Relaxed structures: Pm-3m Ti3AlC(100) on Pm-3m BaZrO3(100)

1 cell of Ti3AlC(100) on 1 of BaZrO3(100), with [001] along [010]; the film is strained by +0.8% and +0.8% in the plane and −0.3% along its normal. The learned potential PET-MAD placed the film on the substrate, for up to three pairs of terminations. DFT then relaxed up to 6 Å on each side of the interface, with the rest of the substrate held and the rest of the film rigid, and the same atoms of each slab alone.

The interface (3 Al, 5 Ba, 3 C, 15 O, 9 Ti and 5 Zr atoms), relaxed in r2SCAN+rVV10:
40
Lattice="4.1947 0 0 0 4.1947 0 0 0 44.8" pbc="T T F"
O 2.089 2.092 6.742
Ba 0.007 0.002 6.892
Zr 2.098 2.097 8.784
O 4.193 2.091 8.809
O 2.095 4.192 8.809
O 2.097 2.096 10.934
Ba 0 4.194 10.957
O 2.097 0 13.024
O 0 2.097 13.024
Zr 2.097 2.097 13.024
Ba 0 0 15.121
O 2.097 2.097 15.121
O 2.097 0 17.218
O 0 2.097 17.218
Zr 2.097 2.097 17.218
Ba 0 0 19.316
O 2.097 2.097 19.316
O 2.098 0 21.421
O 0.001 2.097 21.421
Zr 2.097 2.098 21.413
Ba 4.194 0.001 23.529
O 2.098 2.098 23.497
Zr 2.098 2.098 25.617
O 2.099 0.001 25.695
O 0.001 2.098 25.695
Ti 2.099 0.001 27.77
Ti 0.001 2.098 27.77
C 2.098 2.098 27.806
Al 0.001 0.001 29.841
Ti 2.099 2.098 29.901
Ti 2.099 0.001 31.975
Ti 0.002 2.098 31.975
C 2.099 2.099 31.973
Al 0 0.003 34.047
Ti 2.101 2.097 34.052
Ti 2.102 0 36.106
C 2.096 2.097 36.12
Ti 4.193 2.095 36.107
Al 0.003 0.001 38.031
Ti 2.099 2.096 38.123

The strained slab of Pm-3m Ti3AlC(100) alone (3 Al, 3 C and 9 Ti atoms), relaxed in r2SCAN+rVV10:
15
Lattice="4.1947 0 0 0 4.1947 0 0 0 24" pbc="T T F"
C 2.1 2.099 6.74
Ti 2.101 0.002 7.022
Ti 0.003 2.099 7.022
Al 0.003 0.002 8.943
Ti 2.101 2.099 8.957
Ti 2.101 0.002 11.035
Ti 0.003 2.099 11.036
C 2.1 2.099 11.029
Al 0.002 0.003 13.109
Ti 2.103 2.098 13.114
Ti 2.104 0.001 15.169
Ti 0 2.096 15.169
C 2.098 2.098 15.183
Al 0.005 0.002 17.093
Ti 2.101 2.097 17.185

The interface (3 Al, 5 Ba, 3 C, 15 O, 9 Ti and 5 Zr atoms), relaxed in r2SCAN+rVV10:
40
Lattice="4.1947 0 0 0 4.1947 0 0 0 44.8" pbc="T T F"
O 2.089 2.092 6.75
Ba 0.007 0.002 6.9
Zr 2.098 2.097 8.791
O 4.193 2.091 8.817
O 2.095 4.192 8.817
O 2.097 2.096 10.942
Ba 0 4.194 10.965
O 2.097 0 13.032
O 0 2.097 13.032
Zr 2.097 2.097 13.032
Ba 0 0 15.129
O 2.097 2.097 15.129
O 2.097 0 17.226
O 0 2.097 17.226
Zr 2.097 2.097 17.226
Ba 0 0 19.324
O 2.097 2.097 19.324
O 2.098 0 21.433
O 0 2.097 21.419
Zr 2.098 2.097 21.419
Ba 0 0 23.536
O 2.098 2.097 23.515
O 0 2.096 25.593
Zr 2.098 2.096 25.592
O 2.098 4.194 25.682
Ti 0 2.096 27.681
Al 2.098 4.193 27.697
Ti 2.098 2.096 29.553
Ti 0 4.193 29.62
C 0 2.095 29.736
Ti 0 2.095 31.768
Al 2.097 4.193 31.761
Ti 2.095 2.094 33.851
C 4.193 2.097 33.862
Ti 0.003 4.194 33.85
Al 2.097 0.002 35.935
Ti 4.194 2.098 35.907
Ti 2.098 2.097 37.819
Ti 0 4.193 37.82
C 0.001 2.096 38.103

The strained slab of Pm-3m Ti3AlC(100) alone (3 Al, 3 C and 9 Ti atoms), relaxed in r2SCAN+rVV10:
15
Lattice="4.1947 0 0 0 4.1947 0 0 0 24" pbc="T T F"
Ti 0.002 2.09 6.748
Al 2.099 4.187 6.858
C 0.001 2.09 8.785
Ti 2.098 2.09 8.783
Ti 0.002 4.187 8.783
Ti 0.002 2.09 10.855
Al 2.099 4.188 10.869
Ti 2.096 2.089 12.935
C 4.194 2.091 12.946
Ti 0.004 4.189 12.934
Ti 0.001 2.092 14.991
Al 2.099 4.191 15.019
Ti 2.099 2.092 16.903
Ti 0.001 4.187 16.904
C 0.003 2.091 17.187
